Relaxed crystal structures

CaLa2ThAs4 (P4/mmm), relaxed in r2SCAN:
{"group": "P4/mmm", "cell": {"a": 6.096, "c": 6.135}, "sites": [["Th", "1a", 0, 0, 0], ["Ca", "1c", 0.5, 0.5, 0], ["La", "2e", 0, 0.5, 0.5], ["As", "2f", 0, 0.5, 0], ["As", "1b", 0, 0, 0.5], ["As", "1d", 0.5, 0.5, 0.5]]}

NaTh3PbAs3 (Pm-3m), relaxed in r2SCAN:
{"group": "Pm-3m", "cell": {"a": 6.162}, "sites": [["Na", "1a", 0, 0, 0], ["Th", "3c", 0, 0.5, 0.5], ["As", "3d", 0.5, 0, 0], ["Pb", "1b", 0.5, 0.5, 0.5]]}

CaAc2ThAs4 (P4/mmm), relaxed in r2SCAN:
{"group": "P4/mmm", "cell": {"a": 6.233, "c": 6.263}, "sites": [["Th", "1a", 0, 0, 0], ["Ca", "1c", 0.5, 0.5, 0], ["Ac", "2e", 0, 0.5, 0.5], ["As", "2f", 0, 0.5, 0], ["As", "1b", 0, 0, 0.5], ["As", "1d", 0.5, 0.5, 0.5]]}

Sr3ThAuAs3 (Pm-3m), relaxed in r2SCAN:
{"group": "Pm-3m", "cell": {"a": 6.22}, "sites": [["Th", "1a", 0, 0, 0], ["Sr", "3c", 0, 0.5, 0.5], ["As", "3d", 0.5, 0, 0], ["Au", "1b", 0.5, 0.5, 0.5]]}

ThIrAs (P63/mmc), relaxed in PBE:
{"group": "P6_3/mmc", "cell": {"a": 4.326, "c": 7.891}, "sites": [["Th", "2a", 0, 0, 0], ["Ir", "2c", "1/3", "2/3", 0.25], ["As", "2d", "1/3", "2/3", 0.75]]}

Ac3ThPbAs3 (Pm-3m), relaxed in r2SCAN:
{"group": "Pm-3m", "cell": {"a": 6.43}, "sites": [["Th", "1a", 0, 0, 0], ["Ac", "3c", 0, 0.5, 0.5], ["As", "3d", 0.5, 0, 0], ["Pb", "1b", 0.5, 0.5, 0.5]]}
